Relaxed structures: V6MoAl

One point defect at a time was put into V6MoAl: Al vacancy; Mo-on-V antisite; Mo vacancy. The perfect cell has 32 atoms. Its lattice was held, and the atoms relaxed.

V6MoAl (Pm-3), relaxed in r2SCAN:
{"group": "Pm-3", "cell": {"a": 4.796}, "sites": [["Al", "1b", 0.5, 0.5, 0.5], ["Mo", "1a", 0, 0, 0], ["V", "6g", 0, 0.2477, 0.5]]}

V6MoAl (Pm-3), relaxed in PBEsol:
{"group": "Pm-3", "cell": {"a": 4.765}, "sites": [["Al", "1b", 0.5, 0.5, 0.5], ["Mo", "1a", 0, 0, 0], ["V", "6g", 0, 0.2474, 0.5]]}

V6MoAl (Pm-3), relaxed in r2SCAN+SOC:
{"group": "Pm-3", "cell": {"a": 4.796}, "sites": [["Al", "1b", 0.5, 0.5, 0.5], ["Mo", "1a", 0, 0, 0], ["V", "6g", 0, 0.2477, 0.5]]}

A neutral Al vacancy in V6MoAl (Pm-3), 32-atom cell, relaxed in r2SCAN:
{"group": "Im-3", "cell": {"a": 9.592}, "sites": [["Al", "6b", 0, 0, 0.5], ["Mo", "8c", 0.25, 0.25, 0.25], ["V", "24g", 0, 0.2503, 0.1241], ["V", "24g", 0, 0.2507, 0.3724]]}

A neutral Al vacancy in V6MoAl (Pm-3), 32-atom cell, relaxed in PBEsol:
{"group": "Im-3", "cell": {"a": 9.529}, "sites": [["Al", "6b", 0, 0, 0.5], ["Mo", "8c", 0.25, 0.25, 0.25], ["V", "24g", 0, 0.2491, 0.1241], ["V", "24g", 0, 0.2505, 0.3721]]}

A neutral Al vacancy in V6MoAl (Pm-3), 32-atom cell, relaxed in r2SCAN+SOC:
{"group": "Im-3", "cell": {"a": 9.593}, "sites": [["Al", "6b", 0, 0, 0.5], ["Mo", "8c", 0.25, 0.25, 0.25], ["V", "24g", 0, 0.2503, 0.1241], ["V", "24g", 0, 0.2507, 0.3723]]}

A neutral Mo-on-V antisite in V6MoAl (Pm-3), 32-atom cell, relaxed in r2SCAN:
{"group": "Imm2", "cell": {"a": 9.592, "b": 9.592, "c": 9.592}, "sites": [["Al", "4d", 0, 0.25, 0.4994], ["Al", "4d", 0, 0.2515, 0.999], ["Mo", "2a", 0, 0, 0.1272], ["Mo", "4c", 0.2472, 0.5, 0.752], ["Mo", "4c", 0.2499, 0.5, 0.2504], ["V", "2a", 0, 0, 0.3769], ["V", "2a", 0, 0, 0.6265], ["V", "2a", 0, 0, 0.8732], ["V", "2b", 0, 0.5, 0.1262], ["V", "2b", 0, 0.5, 0.3743], ["V", "2b", 0, 0.5, 0.6251], ["V", "2b", 0, 0.5, 0.8726], ["V", "8e", 0.1262, 0.2498, 0.7493], ["V", "8e", 0.1266, 0.2514, 0.2496], ["V", "8e", 0.2492, 0.3759, 0.5], ["V", "8e", 0.2496, 0.1241, 0.5003]]}

A neutral Mo-on-V antisite in V6MoAl (Pm-3), 32-atom cell, relaxed in PBEsol:
{"group": "Imm2", "cell": {"a": 9.529, "b": 9.529, "c": 9.529}, "sites": [["Al", "4d", 0, 0.2501, 0.4996], ["Al", "4d", 0, 0.2515, 0.9989], ["Mo", "2a", 0, 0, 0.1269], ["Mo", "4c", 0.2473, 0.5, 0.7519], ["Mo", "4c", 0.2498, 0.5, 0.2502], ["V", "2a", 0, 0, 0.3775], ["V", "2a", 0, 0, 0.6265], ["V", "2a", 0, 0, 0.8722], ["V", "2b", 0, 0.5, 0.1264], ["V", "2b", 0, 0.5, 0.3742], ["V", "2b", 0, 0.5, 0.6252], ["V", "2b", 0, 0.5, 0.8728], ["V", "8e", 0.1264, 0.2501, 0.7494], ["V", "8e", 0.1267, 0.2509, 0.2497], ["V", "8e", 0.2493, 0.376, 0.4997], ["V", "8e", 0.2497, 0.124, 0.5004]]}

A neutral Mo-on-V antisite in V6MoAl (Pm-3), 32-atom cell, relaxed in r2SCAN+SOC:
{"group": "Imm2", "cell": {"a": 9.593, "b": 9.593, "c": 9.593}, "sites": [["Al", "4d", 0, 0.25, 0.4994], ["Al", "4d", 0, 0.2515, 0.999], ["Mo", "2a", 0, 0, 0.1272], ["Mo", "4c", 0.2471, 0.5, 0.752], ["Mo", "4c", 0.2499, 0.5, 0.2503], ["V", "2a", 0, 0, 0.3769], ["V", "2a", 0, 0, 0.6264], ["V", "2a", 0, 0, 0.8732], ["V", "2b", 0, 0.5, 0.1262], ["V", "2b", 0, 0.5, 0.3743], ["V", "2b", 0, 0.5, 0.6251], ["V", "2b", 0, 0.5, 0.8726], ["V", "8e", 0.1262, 0.2498, 0.7493], ["V", "8e", 0.1266, 0.2514, 0.2496], ["V", "8e", 0.2492, 0.3759, 0.5], ["V", "8e", 0.2496, 0.1241, 0.5003]]}

A neutral Mo vacancy in V6MoAl (Pm-3), 32-atom cell, relaxed in r2SCAN:
{"group": "Im-3", "cell": {"a": 9.592}, "sites": [["Al", "8c", 0.25, 0.25, 0.25], ["Mo", "6b", 0, 0, 0.5], ["V", "24g", 0, 0.1207, 0.2501], ["V", "24g", 0, 0.373, 0.2524]]}

A neutral Mo vacancy in V6MoAl (Pm-3), 32-atom cell, relaxed in PBEsol:
{"group": "Im-3", "cell": {"a": 9.529}, "sites": [["Al", "8c", 0.25, 0.25, 0.25], ["Mo", "6b", 0, 0, 0.5], ["V", "24g", 0, 0.1206, 0.249], ["V", "24g", 0, 0.3736, 0.2518]]}

A neutral Mo vacancy in V6MoAl (Pm-3), 32-atom cell, relaxed in r2SCAN+SOC:
{"group": "Im-3", "cell": {"a": 9.593}, "sites": [["Al", "8c", 0.25, 0.25, 0.25], ["Mo", "6b", 0, 0, 0.5], ["V", "24g", 0, 0.1208, 0.25], ["V", "24g", 0, 0.3731, 0.2523]]}
